Relaxed structures from a DFT study of a free-standing 1.2 nm diameter [110] nanowire of RhAl (Pm-3m); 36 atoms per repeat

They can include metastable forms, forms that only their symmetry keeps from distorting, and reference structures, such as a clean host or a free molecule. Many lattices were held, and may come from another functional.

A wire (18 Al and 18 Rh atoms), relaxed in PBEsol:
36
Lattice="4.2107 0 0 0 22.2 0 0 -11.1 19.2258" pbc="T F F"
Al 0 3.303 4.619
Al 2.105 5.55 4.584
Al 0 7.797 4.619
Rh 2.105 3.49 5.885
Rh 0 5.55 5.871
Rh 2.105 7.61 5.885
Rh 0 1.449 6.109
Rh 0 9.651 6.109
Al 2.105 1.3 7.396
Al 0 3.436 7.431
Al 2.105 5.55 7.385
Al 0 7.664 7.431
Al 2.105 9.8 7.396
Rh 0 5.55 8.847
Rh 0 1.426 8.943
Rh 2.105 3.482 8.871
Rh 2.105 7.618 8.871
Rh 0 9.674 8.943
Al 2.105 1.274 10.331
Al 0 3.458 10.345
Al 2.105 5.55 10.324
Al 0 7.642 10.345
Al 2.105 9.826 10.331
Rh 0 1.463 11.828
Rh 2.105 3.507 11.766
Rh 0 5.55 11.783
Rh 2.105 7.593 11.766
Rh 0 9.637 11.828
Al 2.105 1.454 13.188
Al 2.105 9.647 13.188
Al 0 3.435 13.348
Al 2.105 5.55 13.348
Al 0 7.665 13.348
Rh 2.105 3.431 14.582
Rh 0 5.55 14.636
Rh 2.105 7.669 14.582

A wire (18 Al and 18 Rh atoms), relaxed in r2SCAN:
36
Lattice="4.2107 0 0 0 22.2 0 0 -11.1 19.2258" pbc="T F F"
Al 0 3.286 4.625
Al 2.105 5.55 4.591
Al 0 7.814 4.625
Rh 2.105 3.488 5.867
Rh 0 5.55 5.861
Rh 2.105 7.612 5.867
Rh 0 1.425 6.095
Rh 0 9.675 6.095
Al 2.105 1.304 7.384
Al 0 3.419 7.421
Al 2.105 5.55 7.378
Al 0 7.681 7.421
Al 2.105 9.796 7.384
Rh 0 5.55 8.848
Rh 0 1.407 8.945
Rh 2.105 3.474 8.864
Rh 2.105 7.626 8.864
Rh 0 9.693 8.945
Al 2.105 1.283 10.334
Al 0 3.447 10.344
Al 2.105 5.55 10.321
Al 0 7.653 10.344
Al 2.105 9.817 10.334
Rh 0 1.448 11.845
Rh 2.105 3.504 11.771
Rh 0 5.55 11.788
Rh 2.105 7.596 11.771
Rh 0 9.652 11.845
Al 2.105 1.455 13.192
Al 2.105 9.645 13.192
Al 0 3.437 13.35
Al 0 7.662 13.35
Al 2.105 5.55 13.36
Rh 2.105 3.41 14.595
Rh 2.105 7.69 14.595
Rh 0 5.55 14.651
